Relaxed structures: C2/c BiVO4(010) on R-3c Ga2O3(01-12)

1 cell of BiVO4(010) on 1 of Ga2O3(01-12), with [001] along [2-1-10]; the film is strained by +4.0% and −2.4% in the plane and +0.1% along its normal. The learned potential PET-MAD placed the film on the substrate, for up to three pairs of terminations. DFT then relaxed up to 6 Å on each side of the interface, with the rest of the substrate held and the rest of the film rigid, and the same atoms of each slab alone.

The interface (8 Bi, 20 Ga, 62 O and 8 V atoms), relaxed in r2SCAN+rVV10:
98
Lattice="4.9855 0 0 0 5.3197 0 0 0 53.76" pbc="T T F"
O 1.763 0.865 6.824
O 0.734 3.525 6.824
Ga 2.32 2.64 7.249
Ga 0.178 5.299 7.249
O 4.029 1.434 7.813
O 3.454 4.095 7.813
Ga 2.539 0.275 8.625
Ga 4.943 2.933 8.624
O 1.713 2.186 9.056
O 0.785 4.846 9.055
O 3.261 0.429 10.41
O 4.22 3.087 10.409
Ga 2.491 2.326 10.781
Ga 0.003 4.985 10.779
O 0.98 1.133 11.538
O 1.513 3.793 11.538
Ga 0 2.605 12.302
Ga 2.493 5.265 12.302
O 3.249 1.842 12.639
O 4.229 4.502 12.639
O 1.736 0.101 14.067
O 0.756 2.76 14.067
Ga 2.493 1.997 14.404
Ga 0 4.657 14.404
O 4.005 0.809 15.169
O 3.473 3.469 15.169
Ga 0 2.281 15.933
Ga 2.493 4.941 15.933
O 1.736 1.518 16.27
O 0.756 4.178 16.27
O 4.229 2.437 17.698
O 3.249 5.097 17.698
Ga 2.493 1.674 18.035
Ga 0 4.333 18.035
O 0.978 0.484 18.785
O 1.51 3.141 18.797
Ga 0.001 1.953 19.559
Ga 2.49 4.608 19.55
O 3.253 1.189 19.885
O 4.224 3.852 19.921
O 0.755 2.065 21.309
O 1.707 4.79 21.295
Ga 2.49 1.332 21.633
Ga 4.949 4.046 21.699
O 3.417 2.791 22.426
O 3.922 0.171 22.469
Ga 2.406 4.279 23.132
Ga 0.012 1.71 23.15
O 0.694 3.511 23.459
O 1.591 0.744 23.688
O 4.279 1.498 24.973
O 2.947 4.008 25.007
Bi 0.991 5.318 25.779
V 3.449 2.646 25.932
O 2.074 1.807 26.627
O 4.606 3.289 26.973
O 4.665 0.651 27.778
O 2.175 4.452 27.794
Bi 0.931 2.572 28.72
V 3.457 5.182 28.723
O 2.772 1.134 29.626
O 4.181 3.892 29.636
O 0.283 1.129 30.716
O 1.672 3.948 30.714
V 0.973 5.197 31.634
Bi 3.463 2.542 31.683
O 2.25 0.623 32.569
O 4.676 4.449 32.565
O 4.679 1.789 33.545
O 2.253 3.283 33.54
Bi 3.468 5.195 34.425
V 0.974 2.537 34.477
O 1.671 1.29 35.398
O 0.282 3.796 35.389
O 4.165 1.288 36.5
O 2.776 3.788 36.502
V 3.466 2.537 37.42
Bi 0.971 5.202 37.469
O 2.183 1.789 38.351
O 4.743 3.283 38.355
O 4.746 0.624 39.326
O 2.186 4.449 39.331
Bi 0.975 2.535 40.211
V 3.466 5.197 40.263
O 2.775 1.136 41.175
O 4.164 3.95 41.184
O 0.307 1.129 42.309
O 1.645 3.948 42.309
V 0.973 5.197 43.225
Bi 3.465 2.537 43.288
O 2.257 0.663 44.147
O 4.672 4.407 44.146
O 4.659 1.677 45.08
O 2.276 3.391 45.08
Bi 3.47 5.189 45.916
V 0.97 2.538 45.988
O 1.707 1.395 46.927
O 0.22 3.694 46.911

The strained slab of C2/c BiVO4(010) alone (8 Bi, 32 O and 8 V atoms), relaxed in r2SCAN+rVV10:
48
Lattice="4.9855 0 0 0 5.3197 0 0 0 35.84" pbc="T T F"
O 4.133 1.437 6.927
O 2.667 3.746 7.021
V 3.456 2.558 7.904
Bi 1.035 5.158 7.981
O 2.2 1.677 8.841
O 4.805 3.38 8.785
O 2.19 4.411 9.742
O 4.77 0.661 9.761
Bi 0.979 2.526 10.607
V 3.477 5.211 10.672
O 2.798 1.136 11.591
O 4.138 3.955 11.582
O 0.283 1.135 12.719
O 1.673 3.954 12.718
V 0.974 5.203 13.637
Bi 3.464 2.549 13.686
O 2.25 0.63 14.572
O 4.676 4.455 14.569
O 4.68 1.796 15.548
O 2.254 3.29 15.543
Bi 3.469 5.202 16.429
V 0.974 2.544 16.48
O 1.671 1.297 17.401
O 0.283 3.802 17.392
O 4.165 1.294 18.503
O 2.776 3.795 18.505
V 3.466 2.543 19.423
Bi 0.971 5.209 19.472
O 2.183 1.795 20.355
O 4.743 3.29 20.358
O 4.747 0.63 21.329
O 2.187 4.456 21.334
Bi 0.976 2.542 22.215
V 3.467 5.204 22.266
O 2.776 1.142 23.178
O 4.164 3.957 23.187
O 0.307 1.135 24.312
O 1.646 3.954 24.313
V 0.974 5.203 25.228
Bi 3.466 2.543 25.292
O 4.673 4.413 26.149
O 2.258 0.67 26.15
O 4.66 1.684 27.083
O 2.276 3.397 27.084
Bi 3.471 5.196 27.919
V 0.971 2.544 27.991
O 1.707 1.401 28.93
O 0.221 3.701 28.915

The interface (8 Bi, 20 Ga, 62 O and 8 V atoms), relaxed in r2SCAN+rVV10:
98
Lattice="4.9855 0 0 0 5.3197 0 0 0 53.76" pbc="T T F"
O 1.763 0.865 6.733
O 0.734 3.525 6.733
Ga 2.32 2.64 7.158
Ga 0.178 5.299 7.158
O 4.029 1.434 7.722
O 3.454 4.095 7.722
Ga 2.539 0.275 8.534
Ga 4.943 2.933 8.533
O 1.713 2.186 8.965
O 0.785 4.846 8.964
O 3.261 0.429 10.319
O 4.22 3.087 10.318
Ga 2.491 2.326 10.69
Ga 0.003 4.985 10.688
O 0.98 1.133 11.447
O 1.513 3.793 11.447
Ga 0 2.605 12.211
Ga 2.493 5.265 12.211
O 3.249 1.842 12.549
O 4.229 4.502 12.549
O 1.736 0.101 13.976
O 0.756 2.76 13.976
Ga 2.493 1.997 14.313
Ga 0 4.657 14.313
O 4.005 0.809 15.078
O 3.473 3.469 15.078
Ga 0 2.281 15.842
Ga 2.493 4.941 15.842
O 1.736 1.518 16.18
O 0.756 4.178 16.18
O 4.229 2.437 17.607
O 3.249 5.097 17.607
Ga 2.493 1.674 17.944
Ga 0 4.333 17.944
O 0.985 0.48 18.71
O 1.515 3.143 18.692
Ga 0.007 1.95 19.457
Ga 2.488 4.612 19.474
O 3.258 1.196 19.836
O 4.22 3.849 19.792
O 0.785 2.139 21.2
O 1.746 4.703 21.224
Ga 0.007 3.992 21.53
Ga 2.548 1.422 21.601
O 4.089 0.128 22.343
O 3.583 2.847 22.423
Ga 0.109 1.604 23.057
Ga 2.491 4.403 23.082
O 1.842 0.883 23.308
O 0.93 3.373 23.648
O 4.79 1.177 24.96
O 2.968 4.376 24.978
Bi 1.604 2.604 25.637
V 4.138 5.215 25.94
O 0.082 3.857 26.536
O 3.32 0.748 27.096
O 0.895 0.919 27.777
O 2.372 3.677 27.873
V 1.704 5.048 28.686
Bi 4.152 2.356 28.821
O 2.922 0.527 29.695
O 0.448 4.335 29.665
O 0.416 1.661 30.649
O 2.976 3.155 30.644
Bi 4.191 5.067 31.53
V 1.696 2.409 31.582
O 2.393 1.162 32.502
O 1.005 3.667 32.493
O 4.887 1.16 33.605
O 3.498 3.66 33.606
V 4.188 2.408 34.524
Bi 1.693 5.074 34.573
O 2.905 1.66 35.456
O 0.48 3.155 35.459
O 0.483 0.495 36.43
O 2.909 4.321 36.435
Bi 1.698 2.407 37.316
V 4.189 5.069 37.367
O 3.498 1.007 38.279
O 4.886 3.822 38.288
O 1.005 1 39.392
O 2.395 3.819 39.39
V 1.696 5.068 40.31
Bi 4.186 2.414 40.359
O 2.972 0.495 41.245
O 0.412 4.32 41.242
O 0.468 1.697 42.233
O 2.939 3.128 42.281
V 1.676 2.419 43.211
Bi 4.197 5.07 43.173
O 2.445 1.089 44.094
O 0.983 3.722 44.074
O 0.043 1.196 45.035
O 3.432 3.896 45.157
Bi 1.765 5.289 45.94
V 4.183 2.468 45.965
O 2.986 1.589 46.825
O 0.267 3.076 47.016

The strained slab of C2/c BiVO4(010) alone (8 Bi, 32 O and 8 V atoms), relaxed in r2SCAN+rVV10:
48
Lattice="4.9855 0 0 0 5.3197 0 0 0 35.84" pbc="T T F"
O 3.111 4.429 6.816
O 0.402 0.571 6.998
Bi 1.624 2.185 7.884
V 4.192 5.017 7.865
O 4.942 3.574 8.658
O 3.348 0.974 8.806
O 0.944 1.075 9.718
O 2.413 3.749 9.742
Bi 4.177 2.401 10.64
V 1.716 5.059 10.6
O 0.455 4.358 11.525
O 2.919 0.458 11.583
O 0.415 1.662 12.584
O 2.975 3.156 12.578
V 1.695 2.41 13.516
Bi 4.189 5.068 13.464
O 2.392 1.163 14.436
O 1.004 3.668 14.428
O 4.886 1.161 15.539
O 3.497 3.661 15.54
V 4.187 2.41 16.458
Bi 1.692 5.075 16.507
O 2.904 1.662 17.39
O 0.478 3.156 17.394
O 0.482 0.496 18.364
O 2.908 4.322 18.369
Bi 1.697 2.408 19.25
V 4.188 5.07 19.302
O 3.496 1.008 20.213
O 4.885 3.823 20.222
O 1.004 1.001 21.326
O 2.393 3.821 21.325
V 1.694 5.069 22.244
Bi 4.185 2.415 22.293
O 2.971 0.496 23.179
O 0.411 4.322 23.176
O 0.467 1.698 24.168
O 2.937 3.129 24.216
V 1.675 2.42 25.145
Bi 4.196 5.071 25.108
O 2.444 1.09 26.029
O 0.981 3.724 26.008
O 0.042 1.197 26.969
O 3.431 3.897 27.091
V 4.182 2.469 27.899
Bi 1.764 5.29 27.874
O 2.985 1.59 28.76
O 0.266 3.078 28.95
